Relaxed structures from a DFT study of a vacancy of Te beside a vacancy of Te across the layer in free-standing monolayer 2H-WTe2

They can include metastable forms and reference structures, such as a clean host or a free molecule. Learned potentials proposed many of the starting structures, and made any amorphous part.

A slab (Te70W36), relaxed in rev-vdW-DF2:
106
Lattice="21.2486 0 0 -10.6243 18.4018 0 0 0 20" pbc="T T F"
Te 3.36 2.069 8.212
Te 7.028 2.052 8.194
Te 10.625 2.05 8.189
Te 14.222 2.052 8.194
Te 17.889 2.068 8.212
Te -1.698 4.943 8.212
Te 1.701 4.944 8.213
Te 5.284 5.096 8.182
Te 8.845 5.107 8.191
Te 12.406 5.107 8.191
Te 15.966 5.096 8.183
Te -3.518 8.127 8.194
Te 0.001 8.127 8.18
Te 3.52 8.128 8.195
Te 7.074 8.174 8.192
Te 10.625 8.179 8.182
Te 14.176 8.174 8.191
Te -5.315 11.243 8.189
Te -1.77 11.227 8.194
Te 1.773 11.227 8.195
Te 5.317 11.244 8.19
Te 8.855 11.257 8.191
Te 12.396 11.257 8.191
Te -3.557 14.321 8.193
Te 0.001 14.313 8.184
Te 3.559 14.321 8.194
Te 10.625 14.346 8.182
Te -7.115 14.358 8.193
Te 7.118 14.359 8.194
Te -5.356 17.406 8.178
Te -1.785 17.39 8.193
Te 1.788 17.39 8.194
Te 5.358 17.406 8.18
Te -8.963 17.525 8.212
Te 8.966 17.526 8.212
W 3.49 0.031 10
W 7.043 0.004 9.999
W 10.625 0.008 10
W 14.207 0.005 10
W 17.762 0.031 10
W 0.001 0.456 10
W -1.376 2.84 10.001
W 1.378 2.84 10.001
W 5.23 3.07 10
W 8.834 3.059 10
W 12.417 3.059 10
W 16.02 3.069 10.001
W -3.5 6.061 10.001
W 0.001 6.073 10.001
W 3.503 6.062 10.001
W 7.061 6.122 10.001
W 10.625 6.137 10
W 14.189 6.122 10.001
W -5.293 9.188 10
W -1.753 9.165 10.001
W 1.755 9.165 10.001
W 5.295 9.188 10.001
W 8.857 9.2 10
W 12.394 9.2 10
W -7.084 12.291 10
W -3.547 12.264 10
W 0.001 12.266 10
W 3.549 12.265 10.001
W 7.087 12.291 10
W 10.625 12.294 10
W -1.772 15.337 9.999
W 1.774 15.337 10
W -8.896 15.406 9.999
W -5.335 15.369 9.999
W 5.337 15.368 10
W 8.898 15.407 10
Te 10.625 2.05 11.811
Te 3.361 2.068 11.789
Te 7.028 2.051 11.806
Te 14.222 2.052 11.807
Te 17.889 2.068 11.789
Te -1.699 4.943 11.79
Te 1.702 4.943 11.789
Te 5.285 5.096 11.819
Te 8.845 5.107 11.809
Te 12.406 5.107 11.81
Te 15.966 5.096 11.819
Te -3.518 8.128 11.807
Te 0.001 8.127 11.822
Te 3.52 8.128 11.807
Te 7.075 8.174 11.81
Te 10.626 8.179 11.819
Te 14.176 8.174 11.809
Te -5.315 11.244 11.811
Te -1.771 11.228 11.806
Te 1.773 11.228 11.807
Te 5.317 11.245 11.812
Te 8.855 11.257 11.809
Te 12.396 11.257 11.809
Te -3.557 14.321 11.805
Te 0.001 14.313 11.816
Te 3.559 14.322 11.807
Te 10.625 14.346 11.818
Te -7.115 14.358 11.806
Te 7.118 14.359 11.807
Te -5.356 17.406 11.821
Te -1.785 17.39 11.806
Te 1.787 17.39 11.806
Te 5.358 17.406 11.821
Te -8.963 17.525 11.788
Te 8.966 17.526 11.789

A slab (Te70W36, charge -1, net moment 1 μB), relaxed in rev-vdW-DF2:
106
Lattice="21.2486 0 0 -10.6243 18.4018 0 0 0 20" pbc="T T F"
Te 7.04 2.045 8.194
Te 10.624 2.046 8.19
Te 14.207 2.046 8.194
Te 3.412 2.054 8.19
Te 17.835 2.056 8.19
Te -1.709 4.917 8.231
Te 1.706 4.916 8.23
Te 5.288 5.094 8.182
Te 8.844 5.108 8.191
Te 12.402 5.108 8.192
Te 15.958 5.095 8.182
Te -3.517 8.121 8.194
Te 0 8.11 8.181
Te 3.515 8.12 8.194
Te 7.072 8.177 8.193
Te 10.623 8.185 8.186
Te 14.175 8.177 8.193
Te -5.314 11.242 8.191
Te -1.769 11.219 8.193
Te 1.77 11.219 8.193
Te 5.314 11.243 8.191
Te 8.853 11.269 8.194
Te 12.394 11.269 8.194
Te -3.551 14.312 8.193
Te 0 14.304 8.185
Te 3.552 14.313 8.193
Te -7.111 14.364 8.193
Te 7.112 14.366 8.194
Te 10.624 14.373 8.193
Te -5.342 17.394 8.175
Te -1.781 17.382 8.193
Te 1.782 17.383 8.194
Te 5.343 17.396 8.176
Te -8.951 17.546 8.216
Te 8.952 17.548 8.216
W 3.532 0.038 10
W 10.624 0.002 10
W 17.718 0.039 10
W 0.001 0.507 10
W -1.48 2.755 10
W 1.477 2.754 9.999
W 5.248 3.065 10
W 8.837 3.058 10
W 12.41 3.058 10
W 15.998 3.066 10
W -0.001 6.064 10
W 3.51 6.057 10
W 7.063 6.123 10
W 10.623 6.138 10
W 14.183 6.123 10
W 17.736 6.058 10
W -5.29 9.186 10
W -1.752 9.159 10
W 1.751 9.159 10
W 5.289 9.186 10
W 8.853 9.208 10
W 12.394 9.208 10
W -7.081 12.297 10
W -3.542 12.258 10
W 0 12.258 10
W 3.542 12.259 10
W 7.081 12.298 10
W 10.623 12.306 10
W -1.769 15.33 10
W 1.77 15.329 10
W -8.878 15.424 10
W -5.323 15.36 10
W 5.323 15.361 10
W 8.879 15.427 10
W -3.572 18.397 10
W 3.572 18.398 10
Te 7.04 2.045 11.805
Te 10.624 2.046 11.81
Te 14.207 2.046 11.806
Te 3.412 2.054 11.809
Te 17.835 2.056 11.81
Te -1.708 4.917 11.769
Te 1.706 4.915 11.769
Te 5.288 5.094 11.818
Te 8.844 5.108 11.808
Te 12.402 5.108 11.808
Te 15.958 5.095 11.818
Te -3.517 8.121 11.806
Te 0 8.11 11.819
Te 3.515 8.12 11.805
Te 7.072 8.177 11.806
Te 10.623 8.185 11.814
Te 14.175 8.177 11.807
Te -5.314 11.242 11.809
Te -1.769 11.219 11.807
Te 1.77 11.219 11.807
Te 5.314 11.243 11.809
Te 8.853 11.269 11.807
Te 12.395 11.269 11.806
Te -3.551 14.312 11.807
Te 0 14.304 11.815
Te 3.552 14.313 11.808
Te -7.111 14.365 11.807
Te 7.112 14.366 11.807
Te 10.624 14.373 11.807
Te -5.342 17.395 11.824
Te -1.782 17.382 11.807
Te 1.782 17.383 11.807
Te 5.343 17.396 11.825
Te -8.951 17.546 11.783
Te 8.952 17.549 11.784

A slab (Te70W36, charge -2), relaxed in rev-vdW-DF2:
106
Lattice="21.2486 0 0 -10.6243 18.4018 0 0 0 20" pbc="T T F"
Te 3.532 2.036 8.136
Te -5.291 17.375 8.138
Te 7.079 2.03 8.209
Te 10.634 2.042 8.184
Te 14.192 2.044 8.185
Te 17.789 2.051 8.196
Te -1.747 4.921 8.214
Te 5.293 5.089 8.179
Te 8.845 5.112 8.185
Te 12.393 5.114 8.201
Te 15.937 5.103 8.176
Te -3.523 8.128 8.207
Te -0.001 8.091 8.167
Te 3.507 8.089 8.192
Te 7.07 8.182 8.206
Te 10.62 8.199 8.186
Te 14.168 8.19 8.19
Te -1.768 11.207 8.187
Te 1.769 11.199 8.207
Te 5.309 11.234 8.187
Te -5.32 11.255 8.188
Te 8.854 11.288 8.189
Te 12.391 11.295 8.208
Te -3.542 14.306 8.206
Te 0.005 14.289 8.18
Te 3.548 14.302 8.186
Te -7.118 14.399 8.194
Te 7.105 14.37 8.206
Te 10.625 14.417 8.193
Te -1.759 17.37 8.184
Te 1.781 17.37 8.199
Te 5.321 17.391 8.17
Te 8.909 17.549 8.176
Te 1.67 4.801 8.315
Te -8.944 17.65 8.287
W 10.627 0 10
W 17.689 0.021 9.999
W 3.692 0.071 10
W -0.176 0.55 9.999
W 1.633 2.525 10
W -1.554 2.768 9.999
W 5.282 3.066 10
W 8.871 3.067 10
W 12.409 3.051 9.999
W 15.956 3.077 9.999
W 3.515 6.033 10
W 17.711 6.05 9.999
W -0.078 6.071 10
W 7.068 6.115 10
W 14.178 6.138 9.999
W 10.608 6.15 10
W 1.746 9.124 10
W -5.306 9.203 9.999
W -1.731 9.157 10
W 5.269 9.183 10
W 8.858 9.231 10
W 12.392 9.216 10
W -3.536 12.24 10
W -0.01 12.25 10
W -7.071 12.328 10
W 3.549 12.256 10
W 7.074 12.288 10
W 10.608 12.343 10
W -1.745 15.328 10
W 1.771 15.309 10
W -5.315 15.379 10
W 5.301 15.364 9.999
W -8.88 15.46 10
W 8.872 15.457 10
W -3.546 18.352 10
W 3.564 18.399 9.999
Te 1.67 4.801 11.684
Te -8.945 17.651 11.712
Te 7.079 2.03 11.79
Te 10.634 2.042 11.816
Te 14.192 2.044 11.813
Te 17.788 2.051 11.803
Te -1.747 4.921 11.785
Te 5.293 5.09 11.82
Te 8.845 5.112 11.814
Te 12.393 5.114 11.798
Te 15.937 5.103 11.823
Te -3.523 8.127 11.791
Te -0.002 8.091 11.832
Te 3.507 8.089 11.807
Te 7.07 8.182 11.794
Te 10.62 8.199 11.813
Te 14.168 8.189 11.809
Te -1.768 11.207 11.812
Te 1.769 11.199 11.792
Te 5.309 11.234 11.812
Te -5.32 11.255 11.812
Te 8.854 11.288 11.81
Te 12.391 11.294 11.791
Te -3.542 14.306 11.793
Te 0.005 14.289 11.819
Te 3.548 14.302 11.813
Te -7.118 14.399 11.806
Te 7.105 14.37 11.794
Te 10.625 14.417 11.807
Te -1.759 17.37 11.816
Te 1.781 17.371 11.8
Te 5.322 17.391 11.829
Te 8.909 17.549 11.823
Te 3.532 2.036 11.864
Te -5.291 17.375 11.861
